Relaxed structures: P63/mmc Pt2Si3(0001) on P-62m Pd2Si(10-10)

10 cells of Pt2Si3(0001) on 6 of Pd2Si(10-10), with [1-100] along [0001]; the film is strained by +3.3% and −0.6% in the plane and −0.8% along its normal. The learned potential PET-MAD placed the film on the substrate, for up to three pairs of terminations. DFT then relaxed up to 6 Å on each side of the interface, with the rest of the substrate held and the rest of the film rigid, and the same atoms of each slab alone.

The strained slab of P63/mmc Pt2Si3(0001) alone (40 Pt and 60 Si atoms), relaxed in r2SCAN+rVV10:
100
Lattice="6.9835 0 0 0 19.3968 0 0 0 23.04" pbc="T T F"
Si 0.335 1.564 6.661
Si 3.826 3.503 6.661
Si 0.335 5.443 6.661
Si 3.826 7.383 6.662
Si 0.335 9.323 6.661
Si 3.826 11.262 6.661
Si 0.335 13.202 6.661
Si 3.826 15.142 6.661
Si 0.335 17.081 6.661
Si 3.826 19.021 6.661
Pt 5.034 1.564 7.389
Pt 1.542 3.504 7.389
Pt 5.034 5.444 7.389
Pt 1.543 7.383 7.389
Pt 5.034 9.323 7.389
Pt 1.543 11.263 7.389
Pt 5.034 13.202 7.389
Pt 1.543 15.142 7.389
Pt 5.034 17.082 7.389
Pt 1.543 19.021 7.389
Si 2.744 1.563 8.275
Si 6.236 3.503 8.275
Si 2.744 5.443 8.275
Si 6.236 7.383 8.275
Si 2.744 9.322 8.275
Si 6.236 11.262 8.275
Si 2.744 13.202 8.275
Si 6.236 15.141 8.275
Si 2.744 17.081 8.275
Si 6.236 19.021 8.275
Si 5.043 1.557 9.883
Si 1.551 3.497 9.883
Si 5.043 5.437 9.883
Si 1.551 7.376 9.883
Si 5.043 9.316 9.883
Si 1.551 11.256 9.883
Si 5.043 13.195 9.883
Si 1.551 15.135 9.883
Si 5.043 17.075 9.883
Si 1.551 19.014 9.883
Pt 2.748 1.556 10.663
Pt 6.24 3.496 10.663
Pt 2.748 5.435 10.663
Pt 6.24 7.375 10.663
Pt 2.748 9.315 10.663
Pt 6.24 11.254 10.663
Pt 2.748 13.194 10.663
Pt 6.239 15.134 10.663
Pt 2.748 17.073 10.663
Pt 6.239 19.013 10.663
Si 0.419 1.56 12.032
Si 3.911 3.499 12.032
Si 0.419 5.439 12.032
Si 3.911 7.379 12.032
Si 0.419 9.319 12.032
Si 3.911 11.258 12.032
Si 0.419 13.198 12.032
Si 3.911 15.138 12.032
Si 0.419 17.077 12.032
Si 3.911 19.017 12.032
Pt 2.711 1.563 13.384
Pt 6.203 3.503 13.384
Pt 2.711 5.442 13.384
Pt 6.203 7.382 13.384
Pt 2.711 9.322 13.384
Pt 6.203 11.261 13.384
Pt 2.711 13.201 13.384
Pt 6.203 15.141 13.384
Pt 2.711 17.08 13.384
Pt 6.203 19.02 13.384
Si 4.996 1.563 14.087
Si 1.504 3.502 14.087
Si 4.996 5.442 14.087
Si 1.504 7.382 14.087
Si 4.996 9.322 14.087
Si 1.504 11.261 14.087
Si 4.996 13.201 14.087
Si 1.504 15.14 14.087
Si 4.996 17.08 14.087
Si 1.504 19.02 14.087
Si 2.704 1.558 15.864
Si 6.196 3.498 15.864
Si 2.704 5.437 15.864
Si 6.196 7.377 15.864
Si 2.704 9.317 15.864
Si 6.196 11.256 15.864
Si 2.704 13.196 15.864
Si 6.196 15.136 15.864
Si 2.704 17.075 15.864
Si 6.196 19.015 15.864
Pt 4.992 1.558 16.41
Pt 1.5 3.498 16.41
Pt 4.992 5.438 16.41
Pt 1.5 7.377 16.41
Pt 4.992 9.317 16.41
Pt 1.5 11.257 16.41
Pt 4.992 13.196 16.41
Pt 1.5 15.136 16.41
Pt 4.992 17.076 16.41
Pt 1.5 19.015 16.41
